Relaxed structures from a DFT study of CCN adsorbed on Si-terminated tetragonal WSi2(112)

They can include metastable forms and reference structures, such as a clean host or a free molecule. Learned potentials proposed many of the starting structures, and made any amorphous part.

A slab (C2NSi60W24), relaxed in rev-vdW-DF2 with the first 48 atoms held:
87
Lattice="12.8777 0 0 -3.2607 9.6582 0 0 0 25" pbc="T T F"
Si 3.079 3.092 6
Si 9.518 3.092 6
Si -0.154 6.311 6
Si 6.285 6.311 6
Si 3.051 9.531 6
Si 9.49 9.531 6
Si 5.51 2.3 6.67
Si 11.949 2.3 6.67
Si 2.276 5.519 6.67
Si 8.715 5.519 6.67
Si -0.957 8.739 6.67
Si 5.482 8.739 6.67
W 1.479 1.485 7.322
W 7.918 1.485 7.322
W 4.685 4.705 7.322
W 11.124 4.705 7.322
W 1.451 7.924 7.322
W 7.89 7.924 7.322
Si 3.887 0.671 7.973
Si 10.326 0.671 7.973
Si 0.654 3.89 7.973
Si 7.093 3.89 7.973
Si 3.86 7.109 7.973
Si 10.299 7.109 7.973
Si 3.085 3.098 8.643
Si 9.524 3.098 8.643
Si -0.148 6.317 8.643
Si 6.29 6.317 8.643
Si 3.057 9.537 8.643
Si 9.496 9.537 8.643
W 5.493 2.283 9.294
W 11.932 2.283 9.294
W 2.26 5.503 9.294
W 8.699 5.503 9.294
W -0.973 8.722 9.294
W 5.465 8.722 9.294
Si 1.462 1.468 9.946
Si 7.901 1.468 9.946
Si 4.668 4.688 9.946
Si 11.107 4.688 9.946
Si 1.435 7.907 9.946
Si 7.874 7.907 9.946
Si 3.893 0.676 10.616
Si 10.332 0.676 10.616
Si 0.66 3.896 10.616
Si 7.099 3.896 10.616
Si 3.866 7.115 10.616
Si 10.304 7.115 10.616
W 3.072 3.089 11.27
W 9.511 3.089 11.278
W -0.157 6.314 11.277
W 6.286 6.307 11.288
W 3.066 9.533 11.322
W 9.483 9.526 11.268
Si 5.501 2.304 11.887
Si 11.94 2.302 11.879
Si 2.272 5.508 11.867
Si 8.713 5.508 11.882
Si -0.962 8.73 11.88
Si 5.474 8.73 11.937
Si 1.43 1.465 12.749
Si 7.93 1.506 12.714
Si 4.65 4.707 12.717
Si 7.902 7.906 12.658
Si 11.101 4.684 12.764
Si 1.406 7.908 12.757
W 3.889 0.713 13.177
W 10.361 0.696 13.178
W 0.68 3.912 13.177
W 7.114 3.93 13.183
W 3.89 7.119 13.192
W 10.322 7.143 13.186
Si 6.175 -0.001 13.885
Si 3.028 3.106 13.88
Si 9.505 3.078 13.895
Si -0.201 6.325 13.899
Si 6.269 6.302 13.921
Si 9.434 9.515 13.889
Si 11.964 2.371 14.389
Si 5.349 2.573 14.405
Si 8.773 5.551 14.39
Si 2.181 5.655 14.355
Si -1.058 8.947 14.395
Si 5.765 8.64 14.484
C 3.943 8.562 14.966
C 3.47 8.231 16.252
N 3.067 7.952 17.314

A slab (C2NSi60W24), relaxed in rev-vdW-DF2 with the first 48 atoms held:
87
Lattice="12.8777 0 0 -3.2607 9.6582 0 0 0 25" pbc="T T F"
Si 3.079 3.092 6
Si 9.518 3.092 6
Si -0.154 6.311 6
Si 6.285 6.311 6
Si 3.051 9.531 6
Si 9.49 9.531 6
Si 5.51 2.3 6.67
Si 11.949 2.3 6.67
Si 2.276 5.519 6.67
Si 8.715 5.519 6.67
Si -0.957 8.739 6.67
Si 5.482 8.739 6.67
W 1.479 1.485 7.322
W 7.918 1.485 7.322
W 4.685 4.705 7.322
W 11.124 4.705 7.322
W 1.451 7.924 7.322
W 7.89 7.924 7.322
Si 3.887 0.671 7.973
Si 10.326 0.671 7.973
Si 0.654 3.89 7.973
Si 7.093 3.89 7.973
Si 3.86 7.109 7.973
Si 10.299 7.109 7.973
Si 3.085 3.098 8.643
Si 9.524 3.098 8.643
Si -0.148 6.317 8.643
Si 6.29 6.317 8.643
Si 3.057 9.537 8.643
Si 9.496 9.537 8.643
W 5.493 2.283 9.294
W 11.932 2.283 9.294
W 2.26 5.503 9.294
W 8.699 5.503 9.294
W -0.973 8.722 9.294
W 5.465 8.722 9.294
Si 1.462 1.468 9.946
Si 7.901 1.468 9.946
Si 4.668 4.688 9.946
Si 11.107 4.688 9.946
Si 1.435 7.907 9.946
Si 7.874 7.907 9.946
Si 3.893 0.676 10.616
Si 10.332 0.676 10.616
Si 0.66 3.896 10.616
Si 7.099 3.896 10.616
Si 3.866 7.115 10.616
Si 10.304 7.115 10.616
W 3.072 3.103 11.274
W 9.515 3.09 11.282
W -0.159 6.307 11.268
W 6.285 6.31 11.283
W 3.05 9.53 11.31
W 9.498 9.528 11.298
Si 5.517 2.297 11.918
Si 11.954 2.288 11.879
Si 2.264 5.525 11.881
Si 8.715 5.509 11.883
Si -0.947 8.724 11.865
Si 5.474 8.744 11.893
Si 4.664 4.711 12.658
Si 7.878 7.896 12.723
Si 1.461 1.479 12.769
Si 7.893 1.464 12.801
Si 11.105 4.692 12.753
Si 1.413 7.909 12.753
W 3.888 0.726 13.119
W 10.37 0.699 13.183
W 0.698 3.919 13.192
W 7.112 3.913 13.2
W 3.894 7.117 13.185
W 10.33 7.13 13.189
Si 3.06 3.091 13.896
Si 9.478 3.087 13.894
Si 6.262 6.269 13.902
Si -0.176 6.351 13.884
Si 9.444 9.528 13.911
Si 3.192 9.426 13.968
Si 11.86 2.509 14.382
Si 2.24 5.632 14.391
Si 8.736 5.612 14.376
Si 5.689 8.661 14.41
Si -1.116 8.996 14.445
Si 5.353 2.56 14.508
C 5.2 0.712 15.027
C 3.972 0.139 15.339
N -0.21 9.217 15.999

A slab (C2NSi60W24), relaxed in rev-vdW-DF2 with the first 48 atoms held:
87
Lattice="12.8777 0 0 -3.2607 9.6582 0 0 0 25" pbc="T T F"
Si 3.079 3.092 6
Si 9.518 3.092 6
Si -0.154 6.311 6
Si 6.285 6.311 6
Si 3.051 9.531 6
Si 9.49 9.531 6
Si 5.51 2.3 6.67
Si 11.949 2.3 6.67
Si 2.276 5.519 6.67
Si 8.715 5.519 6.67
Si -0.957 8.739 6.67
Si 5.482 8.739 6.67
W 1.479 1.485 7.322
W 7.918 1.485 7.322
W 4.685 4.705 7.322
W 11.124 4.705 7.322
W 1.451 7.924 7.322
W 7.89 7.924 7.322
Si 3.887 0.671 7.973
Si 10.326 0.671 7.973
Si 0.654 3.89 7.973
Si 7.093 3.89 7.973
Si 3.86 7.109 7.973
Si 10.299 7.109 7.973
Si 3.085 3.098 8.643
Si 9.524 3.098 8.643
Si -0.148 6.317 8.643
Si 6.29 6.317 8.643
Si 3.057 9.537 8.643
Si 9.496 9.537 8.643
W 5.493 2.283 9.294
W 11.932 2.283 9.294
W 2.26 5.503 9.294
W 8.699 5.503 9.294
W -0.973 8.722 9.294
W 5.465 8.722 9.294
Si 1.462 1.468 9.946
Si 7.901 1.468 9.946
Si 4.668 4.688 9.946
Si 11.107 4.688 9.946
Si 1.435 7.907 9.946
Si 7.874 7.907 9.946
Si 3.893 0.676 10.616
Si 10.332 0.676 10.616
Si 0.66 3.896 10.616
Si 7.099 3.896 10.616
Si 3.866 7.115 10.616
Si 10.304 7.115 10.616
W 3.076 3.09 11.28
W 9.511 3.096 11.29
W -0.146 6.31 11.28
W 6.284 6.309 11.274
W 3.044 9.529 11.274
W 9.492 9.53 11.311
Si 5.501 2.298 11.877
Si 11.947 2.301 11.889
Si 2.273 5.514 11.88
Si 8.711 5.519 11.852
Si -0.966 8.748 11.92
Si 5.484 8.729 11.882
Si 7.878 1.469 12.749
Si 1.466 7.908 12.661
Si 1.46 1.476 12.788
Si 4.668 4.684 12.754
Si 11.09 4.705 12.753
Si 7.86 7.909 12.756
W 10.342 7.111 13.136
W 3.906 0.696 13.199
W 10.334 0.709 13.184
W 0.679 3.941 13.179
W 7.121 3.911 13.192
W 3.889 7.146 13.188
Si 3.064 3.079 13.896
Si 9.491 3.117 13.903
Si -0.17 6.289 13.903
Si 6.262 6.323 13.877
Si 2.995 9.519 13.89
Si 12.649 0.039 13.953
Si 5.536 2.375 14.371
Si 11.86 2.515 14.406
Si 2.382 5.508 14.388
Si 8.648 5.652 14.438
Si 5.382 8.943 14.393
Si -0.687 8.586 14.501
C -2.528 8.467 15.026
C 9.715 7.296 15.393
N 9.019 6.449 16.028

A slab (C2NSi60W24), relaxed in rev-vdW-DF2 with the first 48 atoms held:
87
Lattice="12.8777 0 0 -3.2607 9.6582 0 0 0 25" pbc="T T F"
Si 3.079 3.092 6
Si 9.518 3.092 6
Si -0.154 6.311 6
Si 6.285 6.311 6
Si 3.051 9.531 6
Si 9.49 9.531 6
Si 5.51 2.3 6.67
Si 11.949 2.3 6.67
Si 2.276 5.519 6.67
Si 8.715 5.519 6.67
Si -0.957 8.739 6.67
Si 5.482 8.739 6.67
W 1.479 1.485 7.322
W 7.918 1.485 7.322
W 4.685 4.705 7.322
W 11.124 4.705 7.322
W 1.451 7.924 7.322
W 7.89 7.924 7.322
Si 3.887 0.671 7.973
Si 10.326 0.671 7.973
Si 0.654 3.89 7.973
Si 7.093 3.89 7.973
Si 3.86 7.109 7.973
Si 10.299 7.109 7.973
Si 3.085 3.098 8.643
Si 9.524 3.098 8.643
Si -0.148 6.317 8.643
Si 6.29 6.317 8.643
Si 3.057 9.537 8.643
Si 9.496 9.537 8.643
W 5.493 2.283 9.294
W 11.932 2.283 9.294
W 2.26 5.503 9.294
W 8.699 5.503 9.294
W -0.973 8.722 9.294
W 5.465 8.722 9.294
Si 1.462 1.468 9.946
Si 7.901 1.468 9.946
Si 4.668 4.688 9.946
Si 11.107 4.688 9.946
Si 1.435 7.907 9.946
Si 7.874 7.907 9.946
Si 3.893 0.676 10.616
Si 10.332 0.676 10.616
Si 0.66 3.896 10.616
Si 7.099 3.896 10.616
Si 3.866 7.115 10.616
Si 10.304 7.115 10.616
W 3.08 3.093 11.283
W 9.515 3.094 11.267
W -0.163 6.305 11.268
W 6.284 6.307 11.299
W 3.056 9.534 11.304
W 9.489 9.521 11.264
Si 5.507 2.287 11.893
Si 11.953 2.302 11.874
Si 2.267 5.511 11.878
Si 8.714 5.515 11.875
Si -0.979 8.742 11.876
Si 5.454 8.742 11.902
Si 7.958 1.482 12.636
Si 1.404 7.854 12.646
Si 4.671 4.674 12.733
Si 7.894 7.897 12.735
Si 1.454 1.45 12.786
Si 11.107 4.67 12.761
W 10.369 0.691 13.146
W 3.922 0.7 13.174
W 0.68 3.921 13.185
W 7.117 3.922 13.193
W 10.319 7.139 13.182
W 3.872 7.151 13.19
Si 3.087 3.023 13.906
Si 9.501 3.015 13.887
Si 6.265 6.242 13.919
Si -0.15 6.25 13.901
Si 9.496 9.49 13.882
Si 2.772 9.248 14.066
Si 12.069 2.253 14.362
Si 2.56 5.372 14.363
Si 8.911 5.419 14.352
Si -0.706 8.606 14.361
Si 5.818 2.161 14.464
Si 5.84 8.566 14.459
C 6.545 0.774 15.478
C 7.667 0.239 15.94
N 5.345 9.129 16.116

A slab (C2NSi60W24), relaxed in rev-vdW-DF2 with the first 48 atoms held:
87
Lattice="12.8777 0 0 -3.2607 9.6582 0 0 0 25" pbc="T T F"
Si 3.079 3.092 6
Si 9.518 3.092 6
Si -0.154 6.311 6
Si 6.285 6.311 6
Si 3.051 9.531 6
Si 9.49 9.531 6
Si 5.51 2.3 6.67
Si 11.949 2.3 6.67
Si 2.276 5.519 6.67
Si 8.715 5.519 6.67
Si -0.957 8.739 6.67
Si 5.482 8.739 6.67
W 1.479 1.485 7.322
W 7.918 1.485 7.322
W 4.685 4.705 7.322
W 11.124 4.705 7.322
W 1.451 7.924 7.322
W 7.89 7.924 7.322
Si 3.887 0.671 7.973
Si 10.326 0.671 7.973
Si 0.654 3.89 7.973
Si 7.093 3.89 7.973
Si 3.86 7.109 7.973
Si 10.299 7.109 7.973
Si 3.085 3.098 8.643
Si 9.524 3.098 8.643
Si -0.148 6.317 8.643
Si 6.29 6.317 8.643
Si 3.057 9.537 8.643
Si 9.496 9.537 8.643
W 5.493 2.283 9.294
W 11.932 2.283 9.294
W 2.26 5.503 9.294
W 8.699 5.503 9.294
W -0.973 8.722 9.294
W 5.465 8.722 9.294
Si 1.462 1.468 9.946
Si 7.901 1.468 9.946
Si 4.668 4.688 9.946
Si 11.107 4.688 9.946
Si 1.435 7.907 9.946
Si 7.874 7.907 9.946
Si 3.893 0.676 10.616
Si 10.332 0.676 10.616
Si 0.66 3.896 10.616
Si 7.099 3.896 10.616
Si 3.866 7.115 10.616
Si 10.304 7.115 10.616
W 3.082 3.086 11.288
W 9.509 3.085 11.262
W -0.163 6.311 11.273
W 6.283 6.307 11.274
W 3.051 9.537 11.286
W 9.5 9.532 11.294
Si 5.512 2.297 11.944
Si 2.271 5.527 11.89
Si 8.711 5.517 11.877
Si -0.965 8.724 11.872
Si 5.484 8.747 11.877
Si 11.921 2.294 11.972
Si 1.524 1.442 12.619
Si 7.925 1.479 12.681
Si 4.737 4.755 12.717
Si 1.437 7.921 12.683
Si 7.865 7.87 12.749
Si 11.102 4.644 12.764
W 3.927 0.671 13.174
W 10.318 0.651 13.163
W 0.705 3.934 13.196
W 7.129 3.902 13.192
W 3.876 7.175 13.177
W 10.324 7.163 13.201
Si 3.074 3.426 13.806
Si 9.548 2.963 13.927
Si -0.187 6.251 13.887
Si 6.318 6.269 13.909
Si 3.042 9.514 13.911
Si 9.407 9.516 13.92
Si 8.993 5.338 14.354
Si 2.18 5.796 14.438
Si -0.776 8.619 14.355
Si 5.643 8.662 14.378
Si 5.787 2.153 14.548
Si 0.453 2.016 14.797
C 3.909 2.139 14.949
C 2.835 1.868 15.73
N 1.704 1.754 16.165
